Relaxed crystal structures

CsNiF4 (P4/mmm), relaxed in r2SCAN+U:
{"group": "P4/mmm", "cell": {"a": 3.883, "c": 6.164}, "sites": [["Cs", "1d", 0.5, 0.5, 0.5], ["Ni", "1a", 0, 0, 0], ["F", "2f", 0, 0.5, 0], ["F", "2g", 0, 0, 0.2865]]}

NiWF6 (R-3), relaxed in r2SCAN+U:
{"group": "R-3", "cell": {"a": 5.024, "c": 14.07}, "sites": [["Ni", "3a", 0, 0, 0], ["W", "3b", 0, 0, 0.5], ["F", "18f", 0.0059, 0.3655, 0.2509]]}

NiNbF6 (P-1), relaxed in r2SCAN+U:
{"group": "P-1", "cell": {"a": 5.048, "b": 5.126, "c": 5.415, "alpha": 64.11, "beta": 64.41, "gamma": 61.59}, "sites": [["Ni", "1a", 0, 0, 0], ["Nb", "1h", 0.5, 0.5, 0.5], ["F", "2i", 0.1415, 0.3657, 0.7509], ["F", "2i", 0.2468, 0.8804, 0.2618], ["F", "2i", 0.373, 0.7422, 0.7632]]}

NiAuF5 (P4/mmm), relaxed in r2SCAN+U:
{"group": "P4/mmm", "cell": {"a": 5.614, "c": 3.784}, "sites": [["Ni", "1a", 0, 0, 0], ["Au", "1c", 0.5, 0.5, 0], ["F", "1b", 0, 0, 0.5], ["F", "4j", 0.2575, 0.2575, 0]]}

NiPdF6 (Fm-3m), relaxed in r2SCAN+U:
{"group": "Fm-3m", "cell": {"a": 7.766}, "sites": [["Ni", "4a", 0, 0, 0], ["Pd", "4b", 0.5, 0.5, 0.5], ["F", "24e", 0.2536, 0, 0]]}

RbNiF3 (Pm-3m), relaxed in r2SCAN+U:
{"group": "Pm-3m", "cell": {"a": 4.078}, "sites": [["Rb", "1b", 0.5, 0.5, 0.5], ["Ni", "1a", 0, 0, 0], ["F", "3d", 0.5, 0, 0]]}
